Relaxed surfaces of Ca3Cu8Sn4 (P63mc)

Miller indices refer to the conventional cell with roughly a = 9.1 Å, c = 7.7 Å. A slab's termination, or an adsorbate's site, needn't be the most stable one. Unless it was free, the lattice is the bulk crystal's, which may come from another functional.

A (10-10) slab with H added as an adsorbate (12 Ca, 32 Cu, 1 H and 16 Sn atoms), relaxed in RPBE with the first 30 atoms held:
61
Lattice="7.8669 0 0 0 9.2918 0 0 0 30.7209" pbc="T T F"
Ca 3.87 1.966 6.495
Ca 3.87 7.326 6.495
Sn 1.339 0 7.28
Sn 2.344 4.646 7.294
Cu 6.439 0 7.413
Cu 5.091 4.646 7.681
Cu 7.72 4.646 8.36
Sn 6.369 2.349 8.595
Sn 6.369 6.943 8.595
Cu 1.378 2.36 8.736
Cu 1.378 6.932 8.736
Cu 3.773 3.18 9.354
Cu 3.773 6.112 9.354
Ca 3.934 0 9.661
Cu 1.779 4.646 10.022
Cu 5.747 4.646 10.127
Ca 0.036 0 10.452
Cu 7.721 3.21 10.886
Cu 7.721 6.082 10.886
Cu 5.304 2.358 11.369
Cu 5.304 6.934 11.369
Sn 2.328 2.299 11.475
Sn 2.328 6.993 11.475
Cu 3.769 4.646 11.742
Sn 5.483 0 12.741
Cu 1.358 4.646 12.713
Cu 2.666 0 12.773
Sn 6.288 4.646 12.796
Ca 0.034 1.978 13.91
Ca 0.034 7.313 13.91
Ca 3.962 2.67 14.309
Ca 3.962 6.621 14.309
Sn 2.358 0 15.425
Cu 6.568 4.646 15.44
Cu 5.277 0 15.521
Sn 1.536 4.646 15.474
Cu 7.703 0 16.478
Sn 6.25 2.344 16.742
Sn 6.25 6.948 16.742
Cu 1.363 2.281 16.845
Cu 1.363 7.011 16.845
Cu 3.77 1.452 17.351
Cu 3.77 7.84 17.351
Ca 3.925 4.646 17.797
Cu 1.813 0 18.102
Cu 5.705 0 18.187
Ca 7.821 4.646 18.491
Cu 7.701 1.463 18.863
Cu 7.701 7.829 18.862
Cu 5.306 2.282 19.469
Cu 5.306 7.009 19.469
Sn 2.43 2.308 19.628
Sn 2.43 6.984 19.628
Cu 3.782 0 19.863
Cu 1.149 0 20.542
Sn 6.277 0 20.917
Cu 2.347 4.646 20.926
Sn 5.201 4.646 20.889
Ca 7.784 2.743 21.72
Ca 7.784 6.548 21.72
H 1.257 4.646 22.199

A (10-10) slab with H added as an adsorbate (12 Ca, 32 Cu, 1 H and 16 Sn atoms), relaxed in RPBE with the first 30 atoms held:
61
Lattice="7.8669 0 0 0 9.2918 0 0 0 30.7209" pbc="T T F"
Ca 3.87 1.966 6.495
Ca 3.87 7.326 6.495
Sn 1.339 0 7.28
Sn 2.344 4.646 7.294
Cu 6.439 0 7.413
Cu 5.091 4.646 7.681
Cu 7.72 4.646 8.36
Sn 6.369 2.349 8.595
Sn 6.369 6.943 8.595
Cu 1.378 2.36 8.736
Cu 1.378 6.932 8.736
Cu 3.773 3.18 9.354
Cu 3.773 6.112 9.354
Ca 3.934 0 9.661
Cu 1.779 4.646 10.022
Cu 5.747 4.646 10.127
Ca 0.036 0 10.452
Cu 7.721 3.21 10.886
Cu 7.721 6.082 10.886
Cu 5.304 2.358 11.369
Cu 5.304 6.934 11.369
Sn 2.328 2.299 11.475
Sn 2.328 6.993 11.475
Cu 3.769 4.646 11.742
Sn 5.483 0 12.741
Cu 1.358 4.646 12.713
Cu 2.666 0 12.773
Sn 6.288 4.646 12.796
Ca 0.034 1.978 13.91
Ca 0.034 7.313 13.91
Ca 3.974 2.664 14.311
Ca 3.974 6.628 14.311
Sn 2.34 0 15.437
Cu 5.283 0 15.498
Sn 1.551 4.646 15.467
Cu 6.601 4.646 15.45
Cu 7.698 0 16.471
Cu 1.341 2.286 16.839
Sn 6.283 2.346 16.765
Sn 6.283 6.946 16.765
Cu 1.342 7.006 16.839
Cu 3.773 1.445 17.311
Cu 3.773 7.848 17.311
Ca 4.005 4.646 17.75
Cu 1.763 0 18.127
Cu 5.71 0 18.134
Ca 0.037 4.646 18.603
Cu 7.689 1.431 18.94
Cu 7.689 7.861 18.94
Sn 2.395 2.335 19.528
Cu 5.289 2.31 19.48
Sn 2.395 6.957 19.528
Cu 5.289 6.983 19.481
Cu 3.736 0 19.72
Cu 1.245 0 20.65
Cu 2.9 4.646 20.7
Sn 6.107 0.001 20.841
Sn 5.542 4.647 20.978
Ca 0.042 2.429 21.811
Ca 0.043 6.865 21.812
H 1.106 0 22.254

A (10-10) slab with O added as an adsorbate (12 Ca, 32 Cu, 1 O and 16 Sn atoms), relaxed in RPBE with the first 30 atoms held:
61
Lattice="7.8669 0 0 0 9.2918 0 0 0 30.7209" pbc="T T F"
Ca 3.87 1.966 6.495
Ca 3.87 7.326 6.495
Sn 1.339 0 7.28
Sn 2.344 4.646 7.294
Cu 6.439 0 7.413
Cu 5.091 4.646 7.681
Cu 7.72 4.646 8.36
Sn 6.369 2.349 8.595
Sn 6.369 6.943 8.595
Cu 1.378 2.36 8.736
Cu 1.378 6.932 8.736
Cu 3.773 3.18 9.354
Cu 3.773 6.112 9.354
Ca 3.934 0 9.661
Cu 1.779 4.646 10.022
Cu 5.747 4.646 10.127
Ca 0.036 0 10.452
Cu 7.721 3.21 10.886
Cu 7.721 6.082 10.886
Cu 5.304 2.358 11.369
Cu 5.304 6.934 11.369
Sn 2.328 2.299 11.475
Sn 2.328 6.993 11.475
Cu 3.769 4.646 11.742
Sn 5.483 0 12.741
Cu 1.358 4.646 12.713
Cu 2.666 0 12.773
Sn 6.288 4.646 12.796
Ca 0.034 1.978 13.91
Ca 0.034 7.313 13.91
Ca 3.97 2.666 14.31
Ca 3.97 6.625 14.31
Sn 2.352 0 15.412
Cu 6.572 4.646 15.447
Cu 5.314 0 15.502
Sn 1.499 4.646 15.474
Cu 7.718 0 16.48
Sn 6.279 2.37 16.764
Sn 6.279 6.922 16.764
Cu 1.37 2.323 16.878
Cu 1.37 6.969 16.878
Cu 3.781 1.436 17.297
Cu 3.781 7.855 17.297
Ca 3.908 4.646 17.716
Cu 1.811 0 18.071
Cu 5.719 0 18.138
Ca 7.742 4.646 18.825
Cu 7.708 1.457 18.868
Cu 7.708 7.834 18.868
Cu 5.278 2.285 19.426
Cu 5.278 7.007 19.426
Sn 2.447 2.266 19.626
Sn 2.447 7.026 19.626
Cu 3.786 0 19.795
Cu 1.13 0 20.54
Sn 6.23 0 20.854
Cu 2.271 4.646 20.85
Sn 4.842 4.646 20.904
O 0.317 4.646 21.188
Ca 7.565 2.692 21.737
Ca 7.565 6.6 21.737

A (10-10) slab (12 Ca, 32 Cu and 16 Sn atoms), relaxed in RPBE with the first 30 atoms held:
60
Lattice="7.8669 0 0 0 9.2918 0 0 0 30.7209" pbc="T T F"
Ca 3.87 1.966 6.495
Ca 3.87 7.326 6.495
Sn 1.339 0 7.28
Sn 2.344 4.646 7.294
Cu 6.439 0 7.413
Cu 5.091 4.646 7.681
Cu 7.72 4.646 8.36
Sn 6.369 2.349 8.595
Sn 6.369 6.943 8.595
Cu 1.378 2.36 8.736
Cu 1.378 6.932 8.736
Cu 3.773 3.18 9.354
Cu 3.773 6.112 9.354
Ca 3.934 0 9.661
Cu 1.779 4.646 10.022
Cu 5.747 4.646 10.127
Ca 0.036 0 10.452
Cu 7.721 3.21 10.886
Cu 7.721 6.082 10.886
Cu 5.304 2.358 11.369
Cu 5.304 6.934 11.369
Sn 2.328 2.299 11.475
Sn 2.328 6.993 11.475
Cu 3.769 4.646 11.742
Sn 5.483 0 12.741
Cu 1.358 4.646 12.713
Cu 2.666 0 12.773
Sn 6.288 4.646 12.796
Ca 0.034 1.978 13.91
Ca 0.034 7.313 13.91
Ca 3.969 2.667 14.311
Ca 3.969 6.625 14.311
Sn 2.353 0 15.424
Cu 6.599 4.646 15.445
Cu 5.299 0 15.505
Sn 1.551 4.646 15.475
Cu 7.707 0 16.484
Sn 6.256 2.349 16.749
Sn 6.256 6.943 16.749
Cu 1.374 2.288 16.848
Cu 1.374 7.004 16.848
Cu 3.792 1.429 17.334
Cu 3.792 7.863 17.334
Ca 3.966 4.646 17.768
Cu 1.819 0 18.093
Cu 5.721 0 18.194
Ca 0 4.646 18.557
Cu 7.711 1.466 18.859
Cu 7.711 7.826 18.859
Cu 5.313 2.287 19.482
Cu 5.313 7.005 19.482
Sn 2.436 2.291 19.621
Sn 2.436 7.001 19.621
Cu 3.791 0 19.851
Cu 1.148 0 20.537
Cu 2.505 4.646 20.805
Sn 6.267 0 20.925
Sn 5.271 4.646 20.945
Ca 7.801 2.678 21.721
Ca 7.801 6.614 21.721
